Relaxed structures: amorphous SiO2/HfO2 with an oxide layer of 50% Ge and 50% Po

Each slab has the added oxide between SiO2 below and HfO2 above. Learned potentials melted, quenched and relaxed it. DFT then relaxed only its middle, for up to 12 steps.

A slab (Ge4Hf24O112Po4Si24), relaxed in r2SCAN:
168
Lattice="10.5 0 0 0 10.5 0 0 0 29" pbc="T T F"
O 7.487 4.775 5.094
O 4.785 4.361 5.204
O 6.222 2.207 5.367
O 9.976 4.324 5.528
O 2.153 3.563 5.564
O 9.567 6.902 5.56
Si 6.265 3.812 5.653
O 1.538 8.068 5.78
O 0.274 1.742 5.853
Si 8.825 5.439 5.857
O 9.984 9.557 5.949
O 6.051 10.086 5.926
O 8.296 1.01 6.02
Si 0.625 3.317 6.098
Si 3.409 4.463 6.087
O 2.889 5.972 6.108
O 4.306 8.141 6.184
Si 10.488 8.053 6.298
Si 9.77 0.587 6.441
Si 6.728 1.001 6.35
Si 2.859 7.511 6.548
Si 5.507 8.925 6.93
O 6.395 3.799 7.273
O 8.242 5.737 7.344
O 6.797 7.999 7.368
O 3.838 4.085 7.621
O 0.604 3.731 7.652
O 0.049 7.833 7.949
O 9.853 0.628 8.048
O 6.477 1.127 7.978
O 2.609 7.785 8.132
Si 7.15 6.618 8.161
O 4.895 9.647 8.248
Si 5.287 4.387 8.283
O 5.663 5.964 8.349
Si 1.254 8.092 8.989
Si 5.814 0.143 9.129
Si 0.827 3.368 9.183
O 1.349 1.82 9.299
Si 0.31 0.555 9.352
O 1.103 9.644 9.508
O 7.692 7.137 9.6
O 5.546 3.764 9.735
O 9.819 3.405 9.808
O 1.809 4.463 9.858
O 6.881 9.723 9.975
O 4.796 0.937 10.101
O 1.154 7.064 10.23
O 9.803 0.863 10.611
Si 7.077 8.231 10.646
O 7.587 2.404 10.885
Si 9.198 2.369 10.885
Si 1.783 5.721 10.899
Si 6.311 3.444 11.131
O 5.61 7.723 11.124
O 3.277 6.096 11.383
Si 4.316 1.346 11.6
O 2.729 1.488 11.868
O 6.859 4.697 11.941
O 8.138 8.256 11.876
O 5.187 2.654 12.004
O 0.837 5.199 12.109
Ge 4.429 7.1 12.226
O 9.906 2.816 12.281
O 4.861 0.202 12.616
Si 0.201 4.056 13.041
O 3.623 8.473 12.963
Po 1.304 1.094 13.434
O 5.043 6.127 13.523
Si 8.341 8.626 13.451
O 8.29 10.273 13.502
O 1.375 3.124 13.802
Si 4.123 9.794 13.763
Po 6.853 5.39 14.029
O 9.741 8.043 14.034
O 9.744 4.641 14.158
O 7.142 7.933 14.288
O 2.831 0.088 14.435
Po 6.936 0.922 14.48
O 5.682 3.783 14.74
O 5.33 9.855 14.85
O 8.216 2.569 14.868
O 1.684 7.377 14.892
O 0.213 1.18 15.374
Ge 0.072 7.719 15.57
O 4.21 7.864 15.595
Po 9.904 3.046 15.812
Si 2.893 7.053 15.899
O 3.52 2.55 15.953
Ge 4.454 3.993 15.954
O 6.492 6.052 16.008
O 3.358 5.433 16.06
Hf 6.138 8.201 16.113
O 7.385 10.394 16.13
O 10.262 6.232 16.448
O 10.445 9.135 16.542
Hf 3.301 1.132 17.422
O 2.359 7.309 17.442
O 9.032 1.997 17.458
O 7.8 7.705 17.468
O 1.433 2.019 17.556
O 5.078 4.278 17.647
Hf 0.079 0.298 17.694
O 5.322 1.602 17.707
O 5.451 9.418 17.695
O 2.066 10.058 17.774
O 8.85 4.703 17.904
O 5.174 6.842 17.969
Hf 6.91 0.341 18.115
O 1.546 4.776 18.066
Hf 6.989 5.847 18.078
Ge 10.439 5.632 18.156
Hf 3.46 5.712 18.345
O 8.778 10.138 18.333
O 10.404 7.126 19.075
O 3.378 1.974 19.225
Hf 1.936 8.564 19.227
Hf 5.29 2.953 19.319
Hf 8.8 3.031 19.326
Hf 1.568 3.051 19.34
Hf 8.71 8.368 19.274
Hf 5.219 8.284 19.428
O 7.094 1.879 19.481
O 10.448 1.883 19.587
O 6.874 4.383 19.639
O 3.389 7.098 19.746
O 7.088 7.056 19.71
O 0.212 9.585 19.662
O 3.572 4.355 19.812
O 10.405 4.445 19.799
O 3.599 9.608 19.812
O 6.861 9.627 19.81
O 1.755 3.245 21.447
O 5.257 3.242 21.445
O 8.752 3.244 21.444
O 5.253 8.493 21.445
O 8.754 8.493 21.448
O 1.759 8.495 21.451
O 1.754 0.523 21.643
O 5.253 0.522 21.644
O 8.754 0.52 21.641
O 1.755 5.773 21.642
O 5.255 5.771 21.639
O 8.755 5.772 21.642
Hf 0.004 4.66 21.929
Hf 3.505 4.659 21.928
Hf 7.004 4.659 21.928
Hf 0.004 9.91 21.932
Hf 3.503 9.908 21.933
Hf 7.002 9.909 21.93
Hf 1.754 1.996 23.032
Hf 5.254 1.996 23.032
Hf 8.753 1.997 23.029
Hf 1.756 7.244 23.034
Hf 5.255 7.245 23.03
Hf 8.755 7.245 23.033
O 0.001 3.292 23.403
O 3.505 3.291 23.403
O 7.004 3.293 23.406
O 0.003 8.541 23.407
O 3.508 8.54 23.409
O 7.002 8.542 23.404
O 3.502 0.849 23.458
O 0.004 0.851 23.456
O 7.004 0.85 23.454
O 0.005 6.099 23.456
O 3.506 6.098 23.454
O 7.005 6.1 23.454

A slab (Ge4Hf24O112Po4Si24), relaxed in r2SCAN:
168
Lattice="10.5 0 0 0 10.5 0 0 0 30" pbc="T T F"
O 8.751 1.072 5.495
O 0.899 1.515 5.612
O 9.747 3.645 5.703
O 7.981 8.925 5.773
O 6.188 0.344 5.973
O 3.649 1.097 6.027
O 9.071 6.394 5.979
Si 9.928 2.061 6.083
Si 7.746 10.481 6.212
O 7.373 4.471 6.352
Si 8.949 4.845 6.484
Si 2.13 1.106 6.61
Si 8.864 7.868 6.654
O 10.311 8.581 6.733
Si 5.07 1.144 6.825
O 5.533 2.681 6.992
O 1.906 10.106 7.187
Si 6.373 3.944 7.502
O 9.815 1.931 7.712
O 2.064 2.247 7.744
O 8.029 0.079 7.818
O 5.334 5.141 7.843
Si 0.784 9.171 7.87
O 9.45 4.824 8.041
O 8.181 7.773 8.139
O 4.922 0.519 8.325
O 1.421 7.861 8.556
Si 9.256 0.728 8.651
O 7.304 3.575 8.796
O 10.433 10.126 8.882
O 3.167 4.187 8.992
Si 4.35 5.271 9.111
Si 2.384 2.801 9.207
O 3.718 6.763 9.191
Si 8.431 4.644 9.302
O 5.927 8.034 9.344
Si 7.443 7.553 9.503
Si 4.32 0.423 9.808
O 7.579 5.945 9.82
O 3.184 1.59 9.998
O 3.793 9.387 10.039
O 8.801 1.303 10.058
O 1.068 3.102 10.071
Si 4.505 7.919 10.103
Si 1.039 7.559 10.181
O 10.147 6.783 10.316
O 5.103 4.786 10.455
O 9.197 4.149 10.61
O 8.091 8.3 10.775
O 5.473 0.718 10.894
O 2.098 6.634 11.033
O 0.998 8.954 11.055
Si 0.074 3.581 11.231
Si 8.951 1.286 11.669
O 4.793 7.531 11.673
Si 4.857 4.432 12.012
O 10.097 2.34 12.135
Po 8.811 6.92 12.059
O 9.494 10.377 12.146
O 7.518 1.742 12.225
O 0.729 4.685 12.185
Si 5.935 1.47 12.251
O 5.096 2.868 12.334
Si 1.987 5.705 12.356
Si 0.251 9.413 12.419
O 3.339 4.809 12.469
O 5.926 5.384 12.772
Si 5.694 7.01 12.947
O 7.146 7.674 13.085
O 10.016 8.127 13.117
O 1.318 10.079 13.445
O 5.544 0.516 13.502
O 1.621 6.607 13.627
Po 2.757 0.858 13.877
O 1.549 2.45 14.411
O 4.948 7.202 14.368
O 8.428 1.32 15.069
Ge 1.137 6.553 15.323
Po 6.564 0.618 15.419
O 5.546 2.468 15.456
O 3.143 0.049 15.593
O 10.195 5.602 15.731
Ge 5.685 6.753 15.908
Po 0.302 2.616 15.995
O 2.497 5.735 15.957
O 1.051 8.152 16.002
O 7.399 6.677 16.099
O 7.71 3.872 16.189
O 0.564 0.731 16.384
O 5.085 5.152 16.401
O 5.231 8.201 16.773
Ge 6.091 3.544 16.855
Hf 1.691 9.732 16.93
Hf 8.622 5.395 16.987
O 1.737 3.336 17.132
Hf 3.209 4.724 17.438
O 4.46 3.121 17.677
O 6.664 1.974 17.921
O 3.366 9.662 18.196
O 9.449 3.867 18.415
O 3.559 6.81 18.373
Ge 4.635 8.338 18.405
O 6.75 4.684 18.453
O 9.583 0.984 18.739
O 9.125 6.51 18.698
O 0.856 9.667 18.735
O 5.821 10.144 18.663
Hf 4.817 1.504 18.981
Hf 8.254 2.291 19.094
O 6.52 7.616 19.297
O 2.85 1.585 19.39
O 2.687 4.661 19.409
Si 8.041 7.204 19.663
Hf 9.966 10.155 20.1
O 4.354 8.453 20.227
Hf 2.663 9.931 20.232
O 5.005 3.024 20.315
Hf 9.863 4.69 20.314
Hf 2.83 6.626 20.287
O 8.508 8.645 20.25
Hf 6.212 4.596 20.39
Hf 6.403 9.53 20.422
O 1.754 8.25 20.517
Hf 2.488 3.107 20.609
O 0.596 3.172 20.574
O 7.859 0.618 20.675
O 8.056 3.524 20.65
O 4.665 0.419 20.834
O 7.992 6.046 20.848
O 4.637 5.821 20.932
O 0.949 5.854 20.893
O 1.057 0.527 20.968
O 2.792 4.585 22.515
O 6.294 4.587 22.513
O 9.8 4.593 22.518
O 2.794 9.838 22.511
O 6.298 9.836 22.511
O 9.793 9.842 22.513
O 2.795 1.863 22.707
O 6.297 1.863 22.707
O 9.796 1.87 22.704
O 2.795 7.112 22.709
O 6.297 7.113 22.708
O 9.797 7.119 22.707
Hf 1.043 0.752 22.993
Hf 4.545 0.75 22.994
Hf 8.047 0.751 22.996
Hf 1.045 6 23.002
Hf 4.545 5.999 22.998
Hf 8.048 6.002 22.997
Hf 2.795 3.335 24.098
Hf 6.296 3.334 24.096
Hf 9.797 3.336 24.099
Hf 2.797 8.586 24.095
Hf 6.298 8.586 24.096
Hf 9.797 8.588 24.097
O 1.044 2.187 24.522
O 4.546 2.187 24.521
O 8.048 2.187 24.524
O 1.046 4.63 24.478
O 4.544 4.628 24.471
O 8.043 4.628 24.468
O 1.046 7.44 24.525
O 4.546 7.438 24.521
O 8.047 7.437 24.524
O 1.044 9.881 24.465
O 4.545 9.879 24.467
O 8.044 9.879 24.471

A slab (Ge4Hf24O112Po4Si24), relaxed in r2SCAN:
168
Lattice="10.5 0 0 0 10.5 0 0 0 30" pbc="T T F"
O 8.5 3.417 5.181
O 6.526 1.433 5.7
Si 7.221 2.867 6.101
O 3.839 0.305 6.269
O 5.876 3.805 6.314
Si 9.366 3.855 6.571
Si 5.399 0.698 6.666
O 9.153 5.465 6.723
O 0.466 3.497 6.791
O 6.089 9.77 6.934
O 1.533 9.385 7.121
Si 2.679 0.043 7.417
O 3.312 3.668 7.414
O 8.234 2.994 7.453
O 7.688 7.738 7.511
O 1.906 1.447 7.649
Si 4.943 3.433 7.625
Si 1.785 3.06 7.716
Si 8.811 6.591 7.844
O 5.182 1.82 7.856
O 10.291 7.312 8.036
Si 6.584 8.789 8.101
Si 1.046 8.331 8.299
O 2.461 7.602 8.743
O 5.242 8.067 8.724
O 5.672 4.279 8.804
O 3.459 9.999 8.763
O 8.081 5.749 9.042
O 1.367 3.552 9.212
O 7.314 9.8 9.15
Si 3.756 8.474 9.295
O 0.505 9.265 9.513
Si 6.767 5.053 9.742
Po 2.316 4.845 10.41
O 5.825 6.174 10.416
O 3.651 3.366 10.538
O 3.914 8.021 10.834
Si 7.581 9.652 10.786
O 7.297 4.044 10.878
O 8.948 8.793 10.96
Si 0.041 8.918 11.071
Si 5.406 7.466 11.295
O 6.41 8.664 11.253
O 7.564 0.444 11.688
O 0.635 7.497 11.661
O 1.206 4.242 11.887
Si 4.043 3.119 12.123
O 0.539 10.045 12.106
O 5.504 2.52 12.18
Si 6.883 3.428 12.322
O 0.2 2.001 12.73
O 4.019 4.657 12.683
O 2.83 2.353 12.845
O 5.336 6.928 12.777
O 7.94 2.456 12.945
Si 1.356 3.048 13.039
Si 0.041 0.494 13.344
O 6.509 4.648 13.345
Si 7.584 0.874 13.41
Ge 0.798 7.095 13.411
Si 5.165 5.511 13.498
O 10.309 5.668 13.642
O 2.538 6.863 13.592
O 6.173 10.484 13.706
O 9.031 0.156 13.755
O 4.237 8.761 14.298
O 1.228 3.74 14.483
O 1.046 0.481 14.625
O 0.451 8.294 14.625
Si 3.595 7.312 14.775
O 4.61 6.025 14.926
Si 5.223 9.95 14.895
Si 0.044 4.8 15.031
O 7.333 1.523 15.086
O 8.427 6.812 15.194
O 4.048 0.449 15.508
O 9.489 3.711 15.659
Hf 1.935 9.523 15.769
O 6.659 4.406 16.112
O 0.641 5.814 16.125
O 2.883 7.733 16.148
O 6.042 9.388 16.154
Ge 7.486 5.927 16.335
O 2.939 2.978 16.455
Po 7.675 2.647 16.626
Hf 9.933 7.545 16.567
Po 0.899 2.203 16.794
Ge 3.949 1.658 16.928
O 0.623 9.123 16.997
O 6.287 6.998 17.15
O 8.41 8.699 17.172
O 2.284 0.594 17.258
Si 6.828 8.578 17.298
O 5.68 1.603 17.355
O 8.844 5.826 17.479
O 9.534 1.316 17.641
Po 2.278 6.087 18.66
O 10.496 7.382 18.742
O 1.182 2.424 18.789
O 6.5 9.264 18.76
O 3.847 1.875 18.927
O 3.856 4.67 19.042
O 4.13 7.175 18.951
O 7.31 4.332 19.132
O 0.502 4.888 19.221
O 3.847 9.911 19.171
Hf 5.578 0.633 19.338
O 7.528 1.315 19.292
Ge 9.266 0.724 19.37
O 7.4 6.899 19.394
O 0.348 10.302 19.367
Hf 2.216 0.635 19.526
Hf 5.663 5.878 19.483
Hf 9.155 5.888 19.479
O 2.05 7.306 20.347
O 9.473 2.098 20.505
Hf 0.297 8.525 20.468
Hf 7.494 3.061 20.607
Hf 3.878 3.299 20.597
Hf 0.608 3.409 20.597
Hf 7.307 8.438 20.641
Hf 3.904 8.455 20.57
O 5.628 2.109 20.737
O 8.886 9.894 20.701
O 2.225 2.014 20.978
O 5.57 7.287 20.98
O 9.218 7.372 20.975
O 9.159 4.513 21.064
O 2.248 4.571 21.112
O 5.584 4.599 21.065
O 2.148 9.713 21.072
O 5.677 9.865 21.06
O 0.405 3.439 22.718
O 3.902 3.432 22.72
O 7.398 3.436 22.723
O 0.403 8.689 22.719
O 3.903 8.683 22.711
O 7.403 8.687 22.715
O 0.405 0.715 22.905
O 3.904 0.71 22.913
O 7.405 0.715 22.908
O 0.402 5.966 22.916
O 3.903 5.957 22.907
O 7.404 5.962 22.91
Hf 2.15 4.847 23.202
Hf 5.653 4.843 23.201
Hf 9.154 4.849 23.203
Hf 2.153 10.097 23.197
Hf 5.655 10.097 23.197
Hf 9.155 10.098 23.198
Hf 0.405 2.182 24.3
Hf 3.904 2.181 24.304
Hf 7.404 2.18 24.303
Hf 0.404 7.436 24.304
Hf 3.904 7.431 24.295
Hf 7.404 7.434 24.298
O 2.152 1.032 24.726
O 5.656 1.034 24.725
O 9.155 1.032 24.726
O 2.15 3.474 24.676
O 5.649 3.476 24.68
O 9.155 3.474 24.674
O 2.156 6.285 24.727
O 5.653 6.284 24.721
O 9.151 6.286 24.732
O 2.156 8.726 24.67
O 5.653 8.726 24.669
O 9.153 8.728 24.672

A slab (Ge4Hf24O112Po4Si24), relaxed in r2SCAN:
168
Lattice="10.5 0 0 0 10.5 0 0 0 29" pbc="T T F"
O 1.021 2.878 5.187
O 8.848 3.365 5.167
O 9.662 0.844 5.317
O 8.934 8.699 5.314
O 3.728 3.622 5.352
O 1.872 5.429 5.374
O 8.555 5.945 5.396
O 6.349 4.383 5.649
O 5.6 1.878 5.655
Si 10.038 2.383 5.707
Si 2.183 3.877 5.782
Si 7.954 4.515 5.913
O 3.03 7.819 6.001
Si 8.817 10.15 6.049
Si 5.149 3.364 6.1
Si 9.135 7.288 6.116
O 4.617 9.996 6.169
O 7.244 10.468 6.166
Si 1.817 6.752 6.329
O 0.26 7.228 6.293
Si 5.798 0.552 6.545
Si 4.233 8.568 6.836
O 5.679 7.827 7.031
O 10.024 2.492 7.335
O 2.139 3.711 7.403
O 8.171 4.303 7.528
O 8.223 7.359 7.474
O 9.385 9.998 7.55
O 4.959 3.397 7.728
O 2.187 6.271 7.84
O 5.723 0.973 8.127
Si 6.803 7.678 8.2
Si 9.48 3.697 8.276
O 3.749 8.803 8.35
O 1.15 9.013 8.348
O 0.044 4.913 8.379
Si 1.66 4.864 8.435
Si 10.202 9.527 8.831
Si 5.012 2.244 8.856
O 6.529 6.32 9.043
O 6.923 8.906 9.243
Si 2.471 8.748 9.302
O 3.507 1.989 9.365
O 9.089 2.935 9.652
O 10.122 0.364 9.783
O 2.422 4.43 9.815
O 9.414 8.513 9.835
O 1.044 2.374 10.089
O 5.8 2.73 10.182
O 2.539 7.359 10.151
Si 2.531 2.858 10.331
Si 10.079 1.844 10.374
Si 7.951 8.765 10.535
O 2.623 9.882 10.451
Si 6.549 6.26 10.649
O 5.03 6.611 11.056
O 7.052 4.807 11.159
O 7.548 7.365 11.278
Si 3.498 6.977 11.385
Si 6.24 3.465 11.531
O 7.718 9.985 11.564
O 4.895 10.293 11.734
O 2.96 2.598 11.859
Si 3.331 9.773 11.902
O 9.748 1.985 11.958
O 2.973 5.705 12.186
O 7.138 2.299 12.314
O 3.518 8.239 12.422
O 5.09 3.969 12.543
O 0.53 8.507 12.798
O 2.497 0.054 13.003
Po 6.339 0.051 13.101
Si 8.643 2.381 13.056
Si 4.016 4.992 13.21
O 8.664 3.872 13.659
Po 2.981 1.868 13.806
O 4.937 1.426 13.993
O 2.921 4.135 14.027
O 4.763 6.053 14.145
O 8.622 1.243 14.213
O 8.691 8.299 14.475
Po 0.294 8.2 14.636
O 5.895 8.696 14.686
O 0.421 2.777 15.027
O 10.258 5.548 15.162
Hf 4.19 7.565 15.368
Hf 1.54 4.431 15.508
Po 8.433 4.88 15.462
Ge 7.4 8.477 15.62
O 0.464 10.146 15.638
O 3.01 9.147 15.694
Hf 9.895 1.33 15.817
O 2.477 6.341 15.816
O 2.807 2.994 16.164
O 8.529 2.984 16.535
O 7.296 6.947 16.518
O 7.534 9.99 16.479
O 4.611 7.19 17.23
Hf 2.006 9.903 17.255
O 0.842 8.067 17.443
O 1.063 1.405 17.494
O 1.106 4.611 17.528
O 9.17 0.875 17.748
O 8.921 5.306 17.692
O 3.571 0.965 17.914
Hf 2.494 6.578 17.875
Hf 2.592 2.842 18.068
O 3.569 4.735 18.053
Ge 7.79 2.851 18.166
O 8.662 8.339 18.205
O 6.523 4.016 18.261
Ge 7.9 6.688 18.29
Ge 7.86 10.132 18.268
O 3.008 8.502 18.388
O 6.877 1.382 18.508
O 6.237 9.614 18.871
Hf 10.435 4.78 19.206
O 6.371 6.585 19.178
Hf 4.823 8.189 19.214
Hf 4.991 0.977 19.301
Hf 10.49 1.209 19.29
Hf 5.059 4.841 19.312
Hf 10.457 8.214 19.259
O 0.983 9.981 19.265
O 1.078 6.442 19.444
O 8.972 3.03 19.509
O 1.068 3.002 19.554
O 4.149 2.885 19.703
O 9.055 6.448 19.8
O 3.837 6.475 19.826
O 8.93 10.151 19.816
O 4.003 9.947 19.973
O 10.253 1.223 21.435
O 10.254 4.718 21.439
O 10.254 8.224 21.437
O 5.006 1.226 21.454
O 5.004 4.725 21.454
O 5.006 8.22 21.453
O 2.478 1.222 21.642
O 7.725 1.219 21.638
O 2.479 4.719 21.644
O 7.724 4.721 21.632
O 2.48 8.224 21.643
O 7.725 8.219 21.629
Hf 3.596 2.97 21.94
Hf 8.842 2.971 21.917
Hf 3.597 6.472 21.937
Hf 8.844 6.47 21.917
Hf 3.594 9.973 21.936
Hf 8.842 9.97 21.916
Hf 1.001 1.22 23.025
Hf 6.261 1.218 23.036
Hf 1.005 4.717 23.027
Hf 6.261 4.72 23.033
Hf 1.005 8.221 23.024
Hf 6.263 8.217 23.032
O 4.967 2.974 23.413
O 7.409 2.971 23.45
O 10.211 2.969 23.392
O 4.965 6.471 23.413
O 7.41 6.47 23.448
O 10.212 6.471 23.391
O 4.965 9.973 23.408
O 7.409 9.964 23.45
O 10.209 9.976 23.39
O 2.153 2.967 23.461
O 2.152 6.47 23.453
O 2.151 9.97 23.457

A slab (Ge4Hf24O112Po4Si24), relaxed in r2SCAN:
168
Lattice="10.5 0 0 0 10.5 0 0 0 30" pbc="T T F"
O 0.013 8.662 5.349
O 0.058 4.29 5.357
O 8.322 10.027 5.428
O 9.067 2.102 5.466
O 1.52 6.485 5.6
O 8.272 7.332 5.623
O 6.614 1.457 5.747
O 2.605 4.09 5.722
O 2.578 8.879 5.689
O 8.034 4.657 5.819
Si 9.26 3.594 6.026
Si 9.034 8.709 5.999
Si 8.101 0.973 6.102
Si 1.323 4.971 6.097
Si 1.286 8.006 6.077
O 4.821 10.1 6.112
O 4.25 2.17 6.206
O 4.728 7.453 6.243
O 4.949 4.838 6.545
Si 3.943 8.838 6.539
Si 5.319 1.043 6.602
Si 3.852 3.66 6.635
Si 8.076 6.075 6.626
Si 5.199 6.271 7.249
O 6.773 6.34 7.51
O 9.481 3.463 7.643
O 9.126 8.83 7.623
O 8.233 0.871 7.725
O 1.112 4.947 7.725
O 9.29 6.03 7.708
O 1.049 8.034 7.69
O 3.565 8.89 8.118
O 5.707 0.946 8.193
O 3.523 3.583 8.195
Si 10.117 4.784 8.347
Si 10.39 8.672 8.626
O 4.507 6.543 8.697
Si 7.152 0.854 8.944
O 1.491 1.993 8.972
O 0.403 10.133 8.973
Si 4.291 8.055 9.302
O 5.837 8.543 9.359
Si 2.732 2.961 9.513
O 7.206 2.396 9.643
Po 6.007 4.077 9.813
O 9.964 7.75 9.85
Si 1.132 0.657 9.947
O 10.077 4.614 9.943
O 7.622 5.259 9.898
O 7.492 10.325 10.087
O 4.129 2.436 10.361
O 2.458 0.076 10.642
O 2.096 3.911 10.672
O 3.553 8.143 10.712
Si 6.583 9.111 10.676
Si 8.841 4.971 10.935
O 10.465 1.055 10.997
O 7.657 8.071 11.25
Si 9.231 7.747 11.286
O 5.39 5.143 11.473
O 5.476 9.607 11.699
O 9.312 6.224 11.831
Ge 3.653 9.706 11.77
Si 4.439 2.22 12.014
O 8.305 3.908 11.981
O 6.052 2.508 12.212
O 10.066 8.733 12.195
Si 1.944 3.779 12.327
Si 10.245 1.446 12.544
O 3.958 0.835 12.559
O 0.768 2.712 12.719
O 3.486 3.332 12.749
O 8.651 1.627 12.834
Si 7.548 2.825 12.927
O 1.694 5.135 13.132
Po 4.508 6.031 13.133
O 3.018 8.995 13.227
O 0.147 0.228 13.565
O 5.882 7.366 13.639
Si 9.957 9.188 13.754
O 8.479 8.896 14.259
O 7.347 3.331 14.412
O 5.226 4.784 14.495
Po 10.471 5.31 14.699
O 0.556 8.47 14.651
Hf 2.086 9.814 14.801
O 2.741 1.212 15.08
O 8.228 5.777 15.13
Hf 7.026 7.881 15.194
O 0.237 3.467 15.384
Ge 6.768 4.787 15.542
Po 4.772 2.201 15.709
O 6.259 9.402 16.03
O 0.396 0.474 16.241
O 0.838 6.015 16.306
O 2.973 9.085 16.327
Hf 1.513 2.213 16.442
O 3.341 3.284 16.491
O 6.263 6.384 16.486
O 6.226 3.575 16.733
O 5.28 1.203 17.371
O 8.591 9.642 17.419
Ge 10.181 10.245 17.721
Hf 6.714 10.162 17.85
O 2.39 0.9 17.888
Ge 2.48 9.607 17.936
O 0.843 8.996 18.142
O 1.29 3.302 18.156
Hf 1.258 5.326 18.156
Hf 6.09 6.491 18.619
O 7.458 1.45 18.74
O 2.991 5.838 18.656
O 6.204 8.516 18.725
O 10.19 0.908 19.025
Hf 5.88 2.824 18.989
O 5.263 4.696 19.104
O 3.614 9.152 19.075
O 7.819 5.985 19.181
O 0.149 6.184 19.464
Hf 2.318 1.995 19.659
O 4.26 2.166 19.719
O 9.526 3.589 19.942
Hf 8.816 1.812 20.175
O 5.069 6.911 20.348
Hf 3.685 5.388 20.505
Hf 9.199 5.412 20.471
Hf 4.811 8.928 20.617
O 6.12 10.357 20.724
O 2.039 0.495 20.763
O 6.938 3.246 20.754
O 2.338 3.715 20.844
O 2.403 6.561 21.281
O 8.288 1.074 21.92
O 0.231 1.712 22.04
O 3.415 9.242 22.1
O 0.058 4.901 22.189
O 8.32 5.91 22.294
O 8.492 8.74 22.349
O 4.904 5.124 22.41
O 5.808 8.498 22.491
Hf 1.411 3.292 22.655
Hf 6.395 3.605 22.676
Hf 1.697 10.447 22.691
O 5.7 1.683 22.831
Hf 6.837 10.344 22.759
Hf 1.303 6.554 22.913
O 0.845 8.523 23.027
O 2.724 1.843 23.183
Hf 6.975 7.027 23.438
Hf 9.395 1.528 23.601
O 8.028 3.024 23.723
O 2.339 4.749 23.662
Hf 9.184 4.836 23.818
Hf 4.183 8.663 23.894
O 6.905 5.099 24.125
O 2.886 7.077 24.12
Hf 9.568 8.807 24.06
O 0.216 0.079 24.212
O 10.491 3.217 24.244
Hf 4.193 5.337 24.225
Hf 4.31 1.434 24.264
O 10.267 6.496 24.304
O 8.217 10.485 24.267
O 2.988 10.226 24.424
O 5.501 10.244 24.384
O 4.641 3.384 24.739
O 5.272 7.049 24.658
O 8.034 7.785 24.831
